Relaxed surfaces of RbSr6N12 (I4/mmm)

Miller indices refer to the conventional cell with roughly a = 3.8 Å, c = 45.4 Å. A slab's termination, or an adsorbate's site, needn't be the most stable one. Unless it was free, the lattice is the bulk crystal's, which may come from another functional.

A (001) slab (48 N, 4 Rb and 24 Sr atoms, net moment 0.7 μB), relaxed in r2SCAN+rVV10:
76
Lattice="5.364 0 0 0 5.364 0 0 0 61.256" pbc="T T F"
Rb 2.682 0 7.963
N 2.682 0 10.753
N 0 2.682 10.796
Sr 0 0 11.52
Sr 2.682 2.682 11.52
N 2.682 0 12.028
N 0 2.682 12.062
N 0 0 13.944
N 2.682 2.682 13.944
Sr 2.682 0 14.566
Sr 0 2.682 14.581
N 0 0 15.201
N 2.682 2.682 15.201
N 2.682 0 17.076
N 0 2.682 17.092
Sr 0 0 17.725
Sr 2.682 2.682 17.725
N 2.682 0 18.335
N 0 2.682 18.351
N 0 0 20.241
N 2.682 2.682 20.241
Sr 2.682 0 20.854
Sr 0 2.682 20.861
N 0 0 21.499
N 2.682 2.682 21.499
N 2.682 0 23.369
N 0 2.682 23.374
Sr 0 0 24.016
Sr 2.682 2.682 24.016
N 2.682 0 24.625
N 0 2.682 24.631
N 0 0 26.548
N 2.682 2.682 26.548
Sr 2.682 0 27.051
Sr 0 2.682 27.055
N 0 0 27.822
N 2.682 2.682 27.822
Rb 0 0 30.628
Rb 2.682 2.682 30.628
N 0 0 33.434
N 2.682 2.682 33.434
Sr 2.682 0 34.201
Sr 0 2.682 34.205
N 0 0 34.708
N 2.682 2.682 34.708
N 2.682 0 36.625
N 0 2.682 36.631
Sr 0 0 37.24
Sr 2.682 2.682 37.24
N 2.682 0 37.882
N 0 2.682 37.887
N 0 0 39.757
N 2.682 2.682 39.757
Sr 2.682 0 40.395
Sr 0 2.682 40.402
N 0 0 41.015
N 2.682 2.682 41.015
N 2.682 0 42.905
N 0 2.682 42.921
Sr 0 0 43.531
Sr 2.682 2.682 43.531
N 2.682 0 44.164
N 0 2.682 44.18
N 0 0 46.055
N 2.682 2.682 46.055
Sr 2.682 0 46.675
Sr 0 2.682 46.69
N 0 0 47.312
N 2.682 2.682 47.312
N 2.682 0 49.194
N 0 2.682 49.228
Sr 0 0 49.736
Sr 2.682 2.682 49.736
N 2.682 0 50.46
N 0 2.682 50.503
Rb 0 2.682 53.293

A (112) slab (96 N, 8 Rb and 48 Sr atoms), relaxed in r2SCAN+rVV10 with the first 62 atoms held:
152
Lattice="5.364 0 0 0 45.6721 0 0 0 26.2242" pbc="T T F"
N 2.682 3.737 11.093
N 2.682 26.573 11.093
N 0 5.646 11.318
N 0 28.482 11.318
Sr 2.682 6.255 11.39
Sr 2.682 29.091 11.39
N 0 6.893 11.466
N 0 29.729 11.466
N 2.682 8.749 11.685
N 2.682 31.585 11.685
Sr 0 9.391 11.761
N 2.682 10 11.833
Sr 0 32.227 11.761
N 2.682 32.836 11.833
N 0 11.891 12.057
Sr 2.682 12.5 12.129
N 0 34.727 12.057
Sr 2.682 35.336 12.129
N 0 13.142 12.205
N 0 35.978 12.205
N 2.682 14.998 12.424
N 2.682 37.834 12.424
Sr 0 15.636 12.5
Sr 0 38.472 12.5
N 2.682 16.246 12.572
N 2.682 39.082 12.572
N 0 18.154 12.798
N 0 40.99 12.798
Sr 2.682 18.656 12.857
N 0 19.42 12.947
Sr 2.682 41.492 12.857
N 0 42.256 12.947
Rb 0 22.206 13.277
Rb 0 45.042 13.277
N 0 2.157 13.606
N 0 24.993 13.606
Sr 2.682 2.92 13.697
Sr 2.682 25.756 13.697
N 0 3.422 13.756
N 0 26.258 13.756
N 2.682 5.331 13.982
N 2.682 28.167 13.982
Sr 0 5.94 14.054
N 2.682 6.578 14.129
Sr 0 28.776 14.054
N 2.682 29.414 14.129
N 0 8.434 14.349
N 0 31.27 14.349
Sr 2.682 9.076 14.425
Sr 2.682 31.912 14.425
N 0 9.685 14.497
N 0 32.521 14.497
N 2.682 11.576 14.72
N 2.682 34.413 14.72
Sr 0 12.185 14.792
Sr 0 35.021 14.792
N 2.682 12.827 14.868
N 2.682 35.663 14.868
N 0 14.683 15.088
N 0 37.519 15.088
Sr 2.682 15.321 15.163
Sr 2.682 38.157 15.163
Rb 0 0.565 6.677
Rb 0 23.401 6.677
N 0 2.899 8.291
N 0 25.735 8.291
Sr 2.682 3.607 8.462
N 0 4.135 8.475
Sr 2.682 26.443 8.462
N 0 26.971 8.475
N 2.682 6.006 8.662
N 2.682 28.842 8.662
Sr 0 6.619 8.813
N 2.682 7.246 8.784
Sr 0 29.455 8.813
N 2.682 30.082 8.784
N 0 9.112 9.011
N 0 31.948 9.011
Sr 2.682 9.725 9.172
N 0 10.351 9.155
Sr 2.682 32.561 9.172
N 0 33.187 9.155
N 2.682 12.212 9.378
N 2.682 35.048 9.377
Sr 0 12.82 9.537
N 2.682 13.452 9.518
Sr 0 35.656 9.537
N 2.682 36.288 9.518
N 0 15.322 9.746
N 0 38.158 9.746
Sr 2.682 15.935 9.904
N 0 16.559 9.903
Sr 2.682 38.771 9.904
N 0 39.395 9.903
Rb 2.682 22.522 10.12
Rb 2.682 45.358 10.12
N 2.682 18.425 10.175
Sr 0 18.948 10.249
N 2.682 41.261 10.175
Sr 0 41.784 10.249
N 2.682 19.664 10.366
N 2.682 42.5 10.366
N 2.682 2.473 10.877
N 2.682 25.309 10.877
Sr 0 3.229 11.063
Sr 0 26.065 11.063
N 0 15.939 15.237
N 0 38.775 15.236
N 2.682 17.846 15.465
Sr 0 18.348 15.484
N 2.682 40.682 15.465
Sr 0 41.184 15.484
N 2.682 19.104 15.71
N 2.682 41.94 15.71
N 2.682 1.884 16.249
N 2.682 24.72 16.249
Sr 0 2.615 16.261
Sr 0 25.451 16.261
N 2.682 3.126 16.397
N 2.682 25.962 16.397
N 0 4.999 16.642
Sr 2.682 5.635 16.644
N 0 27.835 16.642
Sr 2.682 28.471 16.644
Rb 2.682 21.849 16.656
Rb 2.682 44.685 16.656
N 0 6.235 16.81
N 0 29.071 16.81
N 2.682 8.107 17.033
Sr 0 8.743 17.013
N 2.682 30.943 17.033
Sr 0 31.579 17.013
N 2.682 9.347 17.174
N 2.682 32.183 17.174
N 0 11.207 17.4
Sr 2.682 11.839 17.38
N 0 34.043 17.4
Sr 2.682 34.675 17.38
N 0 12.446 17.546
N 0 35.283 17.546
Sr 0 14.949 17.743
Sr 0 37.785 17.743
N 2.682 14.312 17.768
N 2.682 37.148 17.768
N 2.682 15.554 17.891
N 2.682 38.39 17.891
N 0 17.433 18.097
Sr 2.682 17.936 18.078
N 0 18.68 18.149
N 0 40.269 18.097
Sr 2.682 40.772 18.078
N 0 41.516 18.149

A (114) slab (96 N, 8 Rb and 48 Sr atoms), relaxed in r2SCAN+rVV10 with the first 60 atoms held:
152
Lattice="5.364 0 0 0 46.6074 0 0 0 27.6582" pbc="T T F"
Sr 2.682 19.208 11.701
Sr 0 42.512 11.701
N 0 19.956 11.878
N 2.682 43.26 11.878
N 0 8.882 12.015
N 2.682 32.186 12.015
Sr 2.682 9.511 12.164
Sr 0 32.815 12.164
N 0 10.108 12.305
N 2.682 33.411 12.305
Rb 0 22.686 12.524
Rb 2.682 45.99 12.524
N 2.682 11.961 12.743
N 0 35.265 12.743
Sr 0 12.558 12.884
Sr 2.682 35.861 12.884
N 2.682 13.187 13.033
N 0 36.49 13.033
N 2.682 2.113 13.17
N 0 25.417 13.17
Sr 0 2.861 13.347
Sr 2.682 26.165 13.347
N 2.682 3.354 13.463
N 0 15.006 13.463
N 0 26.657 13.463
N 2.682 38.31 13.463
Sr 2.682 15.631 13.611
Sr 0 38.935 13.611
N 0 16.228 13.753
N 2.682 39.532 13.753
N 0 5.224 13.906
N 2.682 28.527 13.906
Sr 2.682 5.821 14.047
Sr 0 29.125 14.047
N 0 6.446 14.195
N 2.682 18.098 14.195
N 2.682 29.75 14.195
N 0 41.402 14.195
Sr 0 18.591 14.311
Sr 2.682 41.894 14.311
N 2.682 19.338 14.488
N 0 42.642 14.488
N 2.682 8.265 14.625
N 0 31.569 14.625
Sr 0 8.894 14.774
Sr 2.682 32.198 14.774
N 2.682 9.49 14.915
N 0 32.794 14.915
Rb 2.682 22.069 15.134
Rb 0 45.373 15.134
N 0 11.344 15.353
N 2.682 34.648 15.353
Sr 2.682 11.94 15.494
Sr 0 35.244 15.494
N 0 12.569 15.643
N 2.682 35.873 15.643
N 0 1.496 15.78
N 2.682 24.8 15.78
Sr 2.682 2.244 15.957
Sr 0 25.547 15.957
N 2.682 3.434 8.093
N 0 26.737 8.093
Sr 0 4.201 8.252
N 2.682 4.668 8.289
Sr 2.682 27.505 8.252
N 0 27.972 8.29
N 0 6.538 8.708
N 2.682 29.842 8.708
Sr 2.682 7.11 8.912
Sr 0 30.414 8.912
N 0 7.758 8.967
N 2.682 31.061 8.967
Rb 0 0.336 9.098
Rb 2.682 23.64 9.098
N 2.682 9.572 9.396
N 0 32.876 9.396
Sr 0 10.167 9.636
Sr 2.682 33.47 9.636
N 2.682 10.786 9.685
N 0 34.09 9.685
N 0 12.619 10.127
N 2.682 35.923 10.127
Sr 2.682 13.192 10.354
N 0 13.835 10.406
Sr 0 36.496 10.354
N 2.682 37.139 10.406
N 0 2.78 10.467
N 2.682 26.083 10.467
Sr 2.682 3.486 10.783
N 2.682 15.651 10.849
Sr 0 26.789 10.783
N 0 38.954 10.849
N 0 3.999 10.865
N 2.682 27.302 10.865
Sr 0 16.259 11.072
N 2.682 16.866 11.133
Sr 2.682 39.562 11.072
N 0 40.169 11.133
N 2.682 5.848 11.287
N 0 29.152 11.287
Sr 0 6.45 11.458
Sr 2.682 29.753 11.458
N 2.682 7.081 11.56
N 0 18.733 11.599
N 0 30.385 11.56
N 2.682 42.037 11.599
N 0 2.718 16.06
N 2.682 14.37 16.098
N 2.682 26.022 16.06
N 0 37.674 16.098
Sr 0 15.002 16.2
Sr 2.682 38.306 16.2
N 2.682 15.604 16.371
N 0 38.907 16.371
N 2.682 4.586 16.525
N 0 27.89 16.525
Sr 0 5.193 16.586
Sr 2.682 28.497 16.586
N 2.682 5.801 16.809
N 0 17.453 16.793
N 0 29.105 16.809
N 2.682 40.757 16.793
Sr 2.682 17.966 16.876
Sr 0 41.27 16.876
N 0 18.672 17.191
N 2.682 41.976 17.191
N 0 7.616 17.252
Sr 2.682 8.26 17.305
N 2.682 30.92 17.252
Sr 0 31.563 17.305
N 0 8.833 17.531
N 2.682 32.137 17.531
N 2.682 10.666 17.973
Sr 0 11.285 18.022
N 0 33.97 17.973
Sr 2.682 34.589 18.022
N 2.682 11.88 18.263
N 0 35.183 18.263
Rb 0 21.116 18.56
Rb 2.682 44.419 18.56
N 0 13.694 18.691
Sr 2.682 14.341 18.747
N 2.682 36.998 18.691
Sr 0 37.645 18.746
N 0 14.913 18.95
N 2.682 38.217 18.95
N 2.682 16.784 19.369
Sr 0 17.25 19.406
N 0 40.088 19.369
Sr 2.682 40.554 19.406
N 2.682 18.018 19.565
N 0 41.322 19.565

A (113) slab (96 N, 8 Rb and 48 Sr atoms, net moment 0.7 μB), relaxed in r2SCAN+rVV10 with the first 65 atoms held:
152
Lattice="5.364 0 0 2.682 46.0641 0 0 0 28.1236" pbc="T T F"
N 2.682 2.294 11.911
N 5.364 33.025 11.915
Sr 5.364 3.051 12.045
N 2.682 18.312 12.029
N 2.682 3.549 12.134
Sr 5.364 18.81 12.117
N 2.682 34.9 12.248
N 2.682 19.567 12.251
Sr 5.364 35.504 12.355
N 5.364 5.441 12.469
N 2.682 36.14 12.468
Sr 2.682 6.046 12.577
N 5.364 6.678 12.689
Rb 2.682 22.329 12.741
N 5.364 37.981 12.794
Sr 2.682 38.613 12.906
N 2.682 8.519 13.015
N 5.364 39.217 13.013
Sr 5.364 9.155 13.128
N 2.682 9.758 13.235
N 2.682 25.092 13.232
N 2.682 41.109 13.349
Sr 5.364 25.849 13.366
Sr 5.364 41.608 13.437
N 2.682 26.347 13.454
N 5.364 11.634 13.568
N 2.682 42.364 13.572
Sr 2.682 12.237 13.675
N 5.364 12.874 13.788
N 5.364 28.239 13.79
Sr 2.682 28.844 13.897
N 5.364 29.476 14.009
N 2.682 14.714 14.114
Rb 2.682 45.127 14.062
Sr 5.364 15.347 14.227
N 2.682 15.951 14.334
N 2.682 31.316 14.336
Sr 5.364 31.953 14.449
N 5.364 1.826 14.552
N 2.682 32.556 14.556
Sr 2.682 2.583 14.686
N 5.364 17.843 14.669
N 5.364 3.081 14.775
Sr 2.682 18.341 14.758
N 5.364 19.098 14.892
N 5.364 34.432 14.888
Sr 2.682 35.035 14.995
N 2.682 4.973 15.11
N 5.364 35.672 15.108
Sr 5.364 5.577 15.217
N 2.682 6.21 15.33
Rb 5.364 21.861 15.382
N 2.682 37.512 15.435
Sr 5.364 38.145 15.547
N 5.364 8.05 15.656
N 2.682 38.749 15.654
Sr 2.682 8.687 15.769
N 5.364 9.29 15.876
N 5.364 24.624 15.872
Sr 2.682 25.38 16.007
N 5.364 40.641 15.99
N 5.364 25.879 16.095
Sr 2.682 41.139 16.078
N 2.682 11.166 16.209
N 5.364 41.896 16.212
N 2.682 26.123 8.085
Sr 5.364 26.894 8.201
N 2.682 27.366 8.21
N 5.364 29.254 8.523
Sr 2.682 29.839 8.695
N 5.364 30.486 8.712
N 2.682 32.325 9.038
Sr 5.364 32.926 9.245
Rb 5.364 23.082 9.282
N 2.682 33.553 9.26
N 5.364 2.868 9.402
Sr 2.682 3.604 9.528
N 5.364 4.115 9.511
N 5.364 35.399 9.595
N 2.682 5.972 9.846
Sr 2.682 35.99 9.791
N 5.364 36.628 9.808
Sr 5.364 6.572 10.014
N 2.682 7.206 10.036
N 2.682 38.48 10.14
Sr 5.364 39.072 10.337
N 5.364 9.053 10.365
N 2.682 39.705 10.379
N 5.364 25.605 10.495
Sr 2.682 9.655 10.565
N 5.364 10.282 10.584
N 5.364 41.559 10.726
Sr 2.682 26.328 10.771
N 5.364 26.844 10.824
Rb 5.364 45.674 10.779
N 2.682 12.133 10.917
Sr 2.682 42.063 10.895
N 5.364 42.79 10.952
Sr 5.364 12.722 11.11
N 2.682 13.363 11.126
N 2.682 28.717 11.14
Sr 5.364 29.323 11.274
N 2.682 29.964 11.343
N 5.364 15.205 11.465
Sr 2.682 15.822 11.651
N 5.364 16.433 11.682
N 5.364 31.783 11.686
Sr 2.682 32.428 11.81
Sr 5.364 11.763 16.316
N 2.682 12.407 16.439
N 2.682 27.759 16.442
Sr 5.364 28.369 16.473
N 2.682 28.987 16.659
N 5.364 14.228 16.782
Sr 2.682 14.868 16.85
N 5.364 15.475 16.985
N 5.364 30.83 16.997
Sr 2.682 31.47 17.013
N 2.682 1.425 17.113
N 5.364 32.06 17.206
Rb 5.364 44.627 17.171
Sr 5.364 2.133 17.272
N 2.682 17.348 17.3
N 2.682 2.65 17.381
Sr 5.364 17.864 17.352
N 2.682 33.913 17.539
N 2.682 18.587 17.628
Sr 5.364 34.538 17.558
N 5.364 4.497 17.753
Sr 2.682 5.12 17.793
N 2.682 35.142 17.755
N 5.364 5.724 17.982
N 5.364 36.991 18.09
Sr 2.682 37.618 18.101
N 2.682 7.573 18.319
Sr 5.364 8.209 18.336
N 5.364 38.223 18.281
N 2.682 8.803 18.531
N 2.682 40.074 18.592
Sr 5.364 40.608 18.617
Rb 2.682 21.109 18.844
N 2.682 41.301 18.835
N 5.364 10.649 18.867
Sr 2.682 11.273 18.881
N 5.364 11.876 19.09
N 2.682 13.715 19.411
Sr 5.364 14.361 19.433
N 2.682 14.946 19.601
N 5.364 16.837 19.916
Sr 2.682 17.305 19.924
N 5.364 18.081 20.035
Rb 2.682 43.55 20.561

A (115) slab (96 N, 8 Rb and 48 Sr atoms, net moment 0.4 μB), relaxed in r2SCAN+rVV10 with the first 81 atoms held:
152
Lattice="5.364 0 0 2.682 47.2968 0 0 0 29.7405" pbc="T T F"
N 2.682 30.223 12.169
Rb 2.682 2.281 12.298
N 5.364 11.795 12.314
N 2.682 40.065 12.282
N 5.364 21.636 12.427
Sr 2.682 12.415 12.498
Sr 2.682 22.122 12.571
N 5.364 13.002 12.671
N 5.364 32.066 12.714
N 5.364 22.859 12.789
N 5.364 41.857 12.812
Sr 2.682 32.654 12.888
Sr 2.682 42.473 12.994
N 2.682 4.972 13.094
N 5.364 33.27 13.07
N 2.682 14.829 13.211
N 5.364 43.062 13.168
Sr 5.364 5.709 13.312
Sr 5.364 15.416 13.385
N 2.682 6.194 13.455
N 2.682 16.036 13.568
Rb 5.364 25.549 13.584
N 2.682 35.063 13.6
N 2.682 44.905 13.713
Sr 5.364 35.683 13.784
Sr 5.364 45.39 13.857
N 5.364 8.037 14
N 2.682 36.27 13.957
N 5.364 17.829 14.098
N 2.682 46.127 14.075
Sr 2.682 8.626 14.174
Sr 2.682 18.445 14.28
N 5.364 9.242 14.356
N 5.364 28.24 14.38
N 5.364 19.033 14.454
N 5.364 38.097 14.497
Sr 2.682 28.977 14.598
N 5.364 29.463 14.741
Sr 2.682 38.684 14.671
Rb 5.364 1.521 14.87
N 2.682 11.034 14.886
N 5.364 39.304 14.854
N 2.682 20.876 14.999
Sr 5.364 11.654 15.069
Sr 5.364 21.361 15.143
N 2.682 12.242 15.243
N 2.682 31.305 15.286
N 2.682 22.098 15.361
N 2.682 41.097 15.384
Sr 5.364 31.894 15.46
N 2.682 32.51 15.642
Sr 5.364 41.713 15.566
N 5.364 4.212 15.666
N 2.682 42.301 15.74
N 5.364 14.068 15.783
Sr 2.682 4.949 15.884
N 5.364 5.434 16.027
Sr 2.682 14.656 15.957
N 5.364 15.276 16.14
Rb 2.682 24.789 16.156
N 5.364 34.302 16.172
N 5.364 44.144 16.285
Sr 2.682 34.922 16.355
Sr 2.682 44.63 16.429
N 5.364 35.51 16.529
N 2.682 7.277 16.572
N 5.364 45.367 16.647
Sr 5.364 7.865 16.746
N 2.682 17.068 16.67
N 2.682 8.481 16.928
Sr 5.364 17.684 16.852
N 2.682 18.273 17.026
N 2.682 27.48 16.952
N 2.682 37.337 17.069
Sr 5.364 28.217 17.17
Sr 5.364 37.924 17.243
N 2.682 28.702 17.313
Rb 2.682 0.76 17.442
N 2.682 38.544 17.426
N 5.364 10.274 17.458
N 5.364 20.116 17.571
N 2.682 6.584 8.127
Sr 5.364 7.249 8.325
N 2.682 7.809 8.364
N 5.364 9.589 8.876
Sr 2.682 10.189 9.108
N 5.364 10.796 9.199
N 5.364 29.822 9.378
Sr 2.682 30.576 9.571
N 5.364 31.044 9.644
N 2.682 12.625 9.733
Sr 5.364 13.183 9.999
N 2.682 13.82 10.092
Rb 2.682 26.663 10.206
N 2.682 32.885 10.158
Sr 5.364 33.446 10.403
N 2.682 34.087 10.491
N 5.364 5.778 10.558
N 5.364 15.611 10.63
Sr 2.682 6.472 10.787
N 5.364 6.997 10.926
Sr 2.682 16.181 10.889
N 5.364 16.81 10.978
N 5.364 35.875 11.02
Sr 2.682 36.455 11.292
N 2.682 8.796 11.424
N 5.364 37.072 11.375
N 2.682 18.613 11.519
Sr 5.364 9.405 11.613
N 2.682 29.029 11.704
N 2.682 10.016 11.757
Sr 5.364 19.201 11.772
N 2.682 19.809 11.871
N 2.682 38.868 11.927
Sr 5.364 29.731 12.067
Sr 5.364 39.435 12.18
Sr 2.682 10.904 17.562
Sr 2.682 20.607 17.673
N 5.364 11.47 17.813
N 5.364 30.528 17.869
N 5.364 21.309 18.037
Sr 2.682 31.132 17.966
N 5.364 40.318 17.982
Sr 2.682 40.947 18.119
N 5.364 31.724 18.221
N 5.364 41.534 18.323
N 2.682 13.267 18.366
Sr 5.364 13.884 18.449
N 2.682 14.463 18.72
N 2.682 33.514 18.76
Sr 5.364 34.152 18.849
N 2.682 43.364 18.845
Sr 5.364 43.87 18.954
N 2.682 34.714 19.106
N 5.364 16.251 19.249
Sr 2.682 16.893 19.337
N 2.682 44.559 19.316
Rb 5.364 23.675 19.534
N 5.364 17.453 19.582
N 5.364 36.518 19.649
Sr 2.682 37.133 19.732
N 5.364 37.713 20.005
N 2.682 19.294 20.096
Sr 5.364 19.762 20.17
N 2.682 20.516 20.363
N 2.682 39.498 20.534
Sr 5.364 40.145 20.626
Rb 2.682 46.912 20.804
N 2.682 40.701 20.859
N 5.364 42.552 21.385
Sr 2.682 43.01 21.439
N 5.364 43.774 21.646

A (118) slab (120 N, 10 Rb and 60 Sr atoms), relaxed in r2SCAN+rVV10 with the first 126 atoms held:
190
Lattice="5.364 0 0 0 50.1749 0 0 0 32.8955" pbc="T T F"
N 2.682 8.855 12.278
Sr 2.682 15.105 12.268
N 0 33.942 12.278
Sr 0 40.193 12.268
N 0 15.69 12.545
N 2.682 40.777 12.545
N 2.682 3.683 12.799
N 0 28.771 12.799
Sr 0 4.378 13.127
N 0 10.545 13.078
Sr 2.682 29.465 13.127
N 2.682 35.632 13.078
N 2.682 4.835 13.344
N 2.682 17.38 13.344
N 0 29.923 13.344
N 0 42.467 13.344
Sr 2.682 11.129 13.354
Sr 0 36.216 13.354
N 0 11.683 13.616
Sr 0 17.96 13.619
N 2.682 36.77 13.616
Sr 2.682 43.048 13.619
N 2.682 18.515 13.881
N 0 43.602 13.881
Rb 0 0 14.023
Rb 2.682 25.087 14.023
N 0 6.572 14.166
N 2.682 31.66 14.166
Sr 2.682 7.127 14.428
N 2.682 13.405 14.431
Sr 0 32.215 14.428
N 0 38.492 14.431
N 0 7.708 14.703
Sr 0 13.958 14.693
N 0 20.252 14.703
N 2.682 32.795 14.703
Sr 2.682 39.046 14.693
N 2.682 45.339 14.703
Sr 2.682 20.709 14.919
Sr 0 45.797 14.919
N 2.682 14.543 14.969
N 0 39.63 14.969
N 0 2.536 15.223
N 0 21.404 15.248
N 2.682 27.624 15.223
N 2.682 46.492 15.248
N 2.682 9.398 15.502
N 0 34.485 15.502
Sr 2.682 3.231 15.552
Sr 0 28.319 15.552
N 0 3.689 15.768
Sr 0 9.982 15.778
N 0 16.233 15.768
N 2.682 28.776 15.768
Sr 2.682 35.07 15.778
N 2.682 41.32 15.768
N 2.682 10.536 16.04
Sr 2.682 16.813 16.043
N 0 35.623 16.04
Sr 0 41.901 16.043
N 0 17.368 16.306
N 2.682 42.456 16.306
Rb 0 23.941 16.448
Rb 2.682 49.028 16.448
N 2.682 5.426 16.59
N 0 30.513 16.59
Sr 0 5.98 16.852
N 0 12.258 16.855
Sr 2.682 31.068 16.852
N 2.682 37.345 16.855
N 2.682 6.561 17.127
Sr 2.682 12.812 17.117
N 2.682 19.105 17.127
N 0 31.649 17.127
Sr 0 37.899 17.117
N 0 44.193 17.127
Sr 0 19.563 17.344
Sr 2.682 44.65 17.344
N 0 13.396 17.393
N 2.682 38.484 17.393
N 2.682 1.39 17.648
N 0 26.477 17.648
N 2.682 20.257 17.672
N 0 45.345 17.672
N 0 8.251 17.926
N 2.682 33.338 17.926
Sr 0 2.084 17.976
Sr 2.682 27.172 17.976
N 2.682 2.542 18.193
Sr 2.682 8.835 18.203
N 2.682 15.086 18.193
N 0 27.629 18.193
Sr 0 33.923 18.203
N 0 40.173 18.193
N 0 9.389 18.465
Sr 0 15.666 18.467
N 2.682 34.476 18.465
Sr 2.682 40.754 18.467
N 2.682 16.221 18.73
N 0 41.309 18.73
Rb 2.682 22.794 18.872
Rb 0 47.881 18.872
N 0 4.279 19.014
N 2.682 29.366 19.014
Sr 2.682 4.834 19.277
N 2.682 11.111 19.279
Sr 0 29.921 19.277
N 0 36.198 19.279
Sr 0 11.665 19.541
Sr 2.682 36.752 19.541
N 0 5.414 19.552
N 0 17.958 19.552
N 2.682 30.502 19.552
N 2.682 43.046 19.552
N 2.682 12.249 19.818
Sr 2.682 18.416 19.768
N 0 37.337 19.818
Sr 0 43.503 19.768
N 0 19.11 20.097
N 2.682 44.198 20.097
N 2.682 7.104 20.351
N 0 32.191 20.351
Sr 0 7.688 20.627
N 0 13.939 20.617
Sr 2.682 32.776 20.627
N 2.682 39.026 20.617
N 2.682 6.031 8.137
N 0 31.104 8.097
Rb 2.682 28.068 8.208
Sr 0 6.665 8.431
Sr 2.682 31.844 8.417
N 0 32.27 8.549
N 2.682 7.204 8.563
N 0 8.888 9.34
N 2.682 34.022 9.356
Sr 2.682 9.433 9.674
Sr 0 34.526 9.68
N 0 10.029 9.85
N 2.682 35.157 9.869
N 2.682 29.981 10.264
N 0 4.886 10.427
N 0 36.83 10.65
Sr 2.682 5.496 10.745
N 2.682 11.746 10.651
Sr 0 30.605 10.744
N 2.682 31.079 10.929
N 0 6.034 10.971
Sr 0 12.263 10.998
Sr 2.682 37.366 11.013
N 2.682 12.883 11.164
Rb 0 26.433 11.215
N 0 37.968 11.161
N 2.682 7.705 11.749
N 0 32.8 11.741
Sr 0 8.292 12.022
N 0 14.564 12
Sr 2.682 33.36 12.029
N 2.682 39.653 12.001
N 2.682 8.229 20.895
Sr 2.682 14.502 20.873
N 0 33.315 20.895
Sr 0 39.608 20.866
N 0 15.089 21.146
N 2.682 40.169 21.154
N 0 9.91 21.732
N 2.682 35 21.734
Rb 2.682 46.537 21.68
Sr 2.682 10.531 21.897
N 2.682 16.761 21.924
Sr 0 35.602 21.883
N 0 41.889 21.966
Sr 0 17.298 22.15
N 0 11.048 22.244
N 2.682 36.138 22.246
Sr 2.682 42.364 22.151
N 2.682 17.91 22.466
N 0 42.987 22.632
N 2.682 12.765 23.045
N 0 37.811 23.025
Sr 0 13.361 23.221
Sr 2.682 38.442 23.215
N 0 38.946 23.539
N 2.682 13.906 23.554
N 0 15.59 24.331
N 2.682 40.697 24.345
Sr 2.682 16.129 24.461
Sr 0 41.123 24.478
Rb 0 44.901 24.686
N 0 16.764 24.754
N 2.682 41.863 24.798

A (100) slab (72 N, 6 Rb and 36 Sr atoms), relaxed in r2SCAN+rVV10:
114
Lattice="3.7929 0 0 0 45.356 0 0 0 25.3823" pbc="T T F"
N 1.896 6.219 7.789
N 1.896 7.422 7.806
N 1.896 37.934 7.806
N 1.896 39.137 7.789
Sr 1.896 3.753 7.902
N 1.896 12.413 7.911
N 1.896 13.616 7.943
Rb 1.896 22.678 7.857
N 1.896 31.74 7.943
N 1.896 32.943 7.911
Sr 1.896 41.603 7.902
Sr 1.896 9.901 8.133
Sr 1.896 35.455 8.133
N 1.896 18.616 8.217
N 1.896 26.74 8.217
Sr 1.896 16.116 8.314
N 1.896 19.813 8.267
N 1.896 25.542 8.267
Sr 1.896 29.24 8.314
Rb 0 0 8.977
N 0 2.884 9.442
N 0 42.472 9.442
N 0 4.195 9.586
N 0 41.161 9.586
Sr 0 6.7 9.694
Sr 0 38.656 9.694
N 0 9.193 9.753
N 0 10.484 9.782
N 0 34.872 9.782
N 0 36.163 9.753
Sr 0 12.969 9.858
N 0 15.46 9.911
N 0 29.896 9.911
Sr 0 32.387 9.858
N 0 16.75 9.978
N 0 28.606 9.978
Sr 0 19.122 10.159
Sr 0 26.234 10.159
Sr 1.896 3.598 11.416
Sr 1.896 41.758 11.416
N 1.896 6.033 11.61
N 1.896 39.323 11.61
N 1.896 7.286 11.653
Sr 1.896 9.796 11.7
Sr 1.896 35.56 11.7
N 1.896 38.07 11.653
N 1.896 12.315 11.78
N 1.896 13.571 11.815
N 1.896 31.785 11.815
N 1.896 33.041 11.78
Sr 1.896 16.081 11.884
Sr 1.896 29.275 11.884
N 1.896 18.617 12.027
N 1.896 26.739 12.027
N 1.896 19.886 12.091
N 1.896 25.47 12.091
Rb 1.896 22.678 12.215
Rb 0 0 13.166
N 0 2.792 13.289
N 0 42.564 13.289
N 0 4.061 13.353
N 0 41.295 13.353
Sr 0 6.597 13.496
Sr 0 38.759 13.496
N 0 9.107 13.564
N 0 10.363 13.599
N 0 34.993 13.599
N 0 36.249 13.564
Sr 0 12.882 13.679
N 0 15.392 13.726
N 0 29.964 13.726
Sr 0 32.474 13.679
N 0 16.645 13.77
N 0 28.711 13.77
Sr 0 19.08 13.964
Sr 0 26.276 13.964
Sr 1.896 3.556 15.221
Sr 1.896 41.8 15.221
N 1.896 5.928 15.401
N 1.896 39.428 15.401
N 1.896 7.218 15.468
Sr 1.896 9.709 15.521
Sr 1.896 35.647 15.521
N 1.896 38.138 15.468
N 1.896 12.194 15.597
N 1.896 13.485 15.626
N 1.896 31.871 15.626
N 1.896 33.162 15.597
Sr 1.896 15.978 15.686
Sr 1.896 29.378 15.686
N 1.896 18.483 15.794
N 1.896 26.873 15.794
N 1.896 19.794 15.938
N 1.896 25.562 15.938
Rb 1.896 22.678 16.404
N 0 2.865 17.114
Sr 0 6.562 17.066
Sr 0 38.794 17.066
N 0 42.491 17.114
N 0 4.062 17.163
Sr 0 12.777 17.246
Sr 0 32.579 17.246
N 0 41.294 17.163
N 0 9.062 17.436
N 0 36.294 17.436
Rb 0 0 17.524
N 0 10.265 17.468
Sr 0 18.924 17.478
Sr 0 26.432 17.478
N 0 35.091 17.468
N 0 15.256 17.573
N 0 16.459 17.591
N 0 28.897 17.591
N 0 30.1 17.573
